Relaxed surfaces of S10Sc11CaZn2 (P4/nmm)

Miller indices refer to the conventional cell with roughly a = 5.3 Å, c = 31.8 Å. A slab's termination, or an adsorbate's site, needn't be the most stable one. Unless it was free, the lattice is the bulk crystal's, which may come from another functional.

A (001) slab with Ca2S2 beyond the crystal's formula (Ca4S22Sc22Zn4), relaxed in r2SCAN:
52
Lattice="5.2958 0 0 0 5.2958 0 0 0 46.6752" pbc="T T F"
S 0 0 7.504
Ca 0 2.648 7.546
S 2.648 2.648 7.504
Ca 2.648 0 7.564
Sc 0 0 10.282
S 2.648 0 10.273
S 0 2.648 10.261
Sc 2.648 2.648 10.282
S 0 0 12.842
Sc 0 2.648 12.833
S 2.648 2.648 12.842
Sc 2.648 0 12.877
Sc 0 0 15.468
S 2.648 0 15.459
Zn 0 2.648 15.485
Sc 2.648 2.648 15.468
S 0 0 18.091
Sc 2.648 0 18.055
Sc 0 2.648 18.138
S 2.648 2.648 18.091
Sc 0 0 20.714
Zn 2.648 0 20.714
S 0 2.648 20.715
Sc 2.648 2.648 20.714
S 0 0 23.338
Sc 0 2.648 23.301
S 2.648 2.648 23.338
Sc 2.648 0 23.374
Sc 0 0 25.962
S 2.648 0 25.961
Zn 0 2.648 25.961
Sc 2.648 2.648 25.962
Sc 2.648 0 28.538
S 0 0 28.584
Sc 0 2.648 28.621
S 2.648 2.648 28.584
Sc 0 0 31.207
Zn 2.648 0 31.19
S 0 2.648 31.216
Sc 2.648 2.648 31.207
S 0 0 33.833
Sc 2.648 0 33.842
Sc 0 2.648 33.798
S 2.648 2.648 33.833
Sc 0 0 36.393
S 2.648 0 36.414
S 0 2.648 36.402
Sc 2.648 2.648 36.393
Ca 2.648 0 39.129
Ca 0 2.648 39.112
S 0 0 39.171
S 2.648 2.648 39.171

A (001) slab with Ca4S2 beyond the crystal's formula (Ca8S42Sc44Zn8), relaxed in r2SCAN:
102
Lattice="7.4894 0 0 0 7.4894 0 0 0 46.6752" pbc="T T F"
S 0 0 7.47
Ca 1.829 1.916 7.535
S 3.745 3.745 7.47
Ca 5.661 5.573 7.535
S 3.745 0 7.553
Ca 5.661 1.916 7.554
Ca 1.829 5.573 7.554
Sc 0 0 10.28
Sc 3.745 0 10.266
S 1.867 1.877 10.256
S 5.62 1.876 10.268
Sc 0 3.745 10.344
Sc 3.745 3.745 10.28
S 1.869 5.614 10.268
S 5.622 5.612 10.256
S 0 0 12.84
S 3.745 0 12.839
Sc 1.876 1.869 12.827
S 3.745 3.745 12.84
Sc 5.613 5.621 12.827
Sc 5.618 1.874 12.869
S 0 3.745 12.865
Sc 1.871 5.616 12.869
Sc 0 0 15.466
Sc 3.745 0 15.463
Zn 1.872 1.872 15.486
S 5.616 1.871 15.457
Sc 0 3.745 15.48
Sc 3.745 3.745 15.466
S 1.874 5.618 15.457
Zn 5.617 5.617 15.486
S 0 0 18.09
S 3.745 0 18.088
Sc 1.873 1.872 18.139
Sc 5.617 1.872 18.052
S 0 3.745 18.095
S 3.745 3.745 18.09
Sc 1.872 5.617 18.052
Sc 5.617 5.617 18.139
Sc 0 0 20.713
Sc 3.745 0 20.711
S 1.872 1.872 20.716
Zn 5.617 1.872 20.713
Sc 0 3.745 20.715
Sc 3.745 3.745 20.712
Zn 1.872 5.617 20.713
S 5.617 5.617 20.716
S 0 0 23.338
S 3.745 0 23.337
Sc 1.872 1.872 23.301
S 0 3.745 23.339
S 3.745 3.745 23.337
Sc 5.617 5.617 23.301
Sc 5.617 1.872 23.374
Sc 1.872 5.617 23.374
Sc 0 0 25.964
Sc 3.745 0 25.962
Zn 1.872 1.872 25.962
S 5.617 1.872 25.959
Sc 0 3.745 25.963
Sc 3.745 3.745 25.96
S 1.872 5.617 25.959
Zn 5.617 5.617 25.962
Sc 5.617 1.872 28.536
Sc 1.872 5.617 28.536
S 0 0 28.587
S 3.745 0 28.585
Sc 1.872 1.872 28.623
S 0 3.745 28.586
S 3.745 3.745 28.58
Sc 5.617 5.617 28.623
Sc 0 0 31.212
Sc 3.745 0 31.209
S 1.871 1.871 31.219
Zn 5.617 1.872 31.189
Sc 0 3.745 31.209
Sc 3.745 3.745 31.196
Zn 1.872 5.617 31.189
S 5.618 5.618 31.219
S 0 0 33.836
S 3.745 0 33.835
Sc 1.874 1.874 33.806
Sc 5.621 1.869 33.848
S 0 3.745 33.835
S 3.745 3.745 33.81
Sc 1.869 5.621 33.848
Sc 5.616 5.616 33.806
Sc 3.745 3.745 36.332
Sc 0 0 36.41
Sc 3.745 0 36.395
S 1.876 1.876 36.407
S 5.612 1.877 36.419
Sc 0 3.745 36.395
S 1.877 5.612 36.419
S 5.614 5.614 36.407
S 0 0 39.123
Ca 1.916 1.916 39.121
Ca 5.573 1.916 39.14
Ca 1.916 5.573 39.14
Ca 5.573 5.573 39.121
S 3.745 0 39.205
S 0 3.745 39.205

A (001) slab with CaS6Sc5 beyond the crystal's formula (Ca4S36Sc38Zn6), relaxed in r2SCAN:
84
Lattice="5.2958 0 0 0 5.2958 0 0 0 67.9047" pbc="T T F"
S 0 0 7.372
S 2.648 2.648 7.372
Sc 2.648 0 7.638
Sc 0 2.648 7.759
Sc 0 0 10.14
Sc 2.648 2.648 10.14
Zn 2.648 0 10.177
S 0 2.648 10.215
Sc 0 2.648 12.736
S 0 0 12.787
Sc 2.648 0 12.826
S 2.648 2.648 12.787
Sc 0 0 15.349
Sc 2.648 2.648 15.349
S 2.648 0 15.386
S 0 2.648 15.361
S 0 0 18.125
Ca 2.648 0 18.125
Ca 0 2.648 18.124
S 2.648 2.648 18.125
Sc 0 0 20.893
S 2.648 0 20.885
S 0 2.648 20.872
Sc 2.648 2.648 20.893
Sc 0 2.648 23.445
S 0 0 23.453
Sc 2.648 0 23.496
S 2.648 2.648 23.453
Sc 0 0 26.083
S 2.648 0 26.073
Zn 0 2.648 26.097
Sc 2.648 2.648 26.083
S 0 0 28.706
Sc 2.648 0 28.664
Sc 0 2.648 28.749
S 2.648 2.648 28.706
Sc 0 0 31.327
Zn 2.648 0 31.328
S 0 2.648 31.328
Sc 2.648 2.648 31.327
Sc 0 2.648 33.917
S 0 0 33.952
Sc 2.648 0 33.988
S 2.648 2.648 33.952
Sc 0 0 36.578
S 2.648 0 36.577
Zn 0 2.648 36.576
Sc 2.648 2.648 36.578
S 0 0 39.199
Sc 2.648 0 39.156
Sc 0 2.648 39.241
S 2.648 2.648 39.199
Sc 0 0 41.821
Zn 2.648 0 41.808
S 0 2.648 41.831
Sc 2.648 2.648 41.821
Sc 0 2.648 44.408
S 0 0 44.452
Sc 2.648 0 44.46
S 2.648 2.648 44.452
Sc 0 0 47.012
S 2.648 0 47.032
S 0 2.648 47.02
Sc 2.648 2.648 47.012
S 0 0 49.779
Ca 2.648 0 49.78
Ca 0 2.648 49.779
S 2.648 2.648 49.779
S 2.648 0 52.544
S 0 2.648 52.518
Sc 0 0 52.556
Sc 2.648 2.648 52.556
S 0 0 55.118
Sc 0 2.648 55.078
S 2.648 2.648 55.118
Sc 2.648 0 55.168
S 2.648 0 57.69
Zn 0 2.648 57.728
Sc 0 0 57.765
Sc 2.648 2.648 57.765
Sc 2.648 0 60.145
Sc 0 2.648 60.267
S 0 0 60.532
S 2.648 2.648 60.532
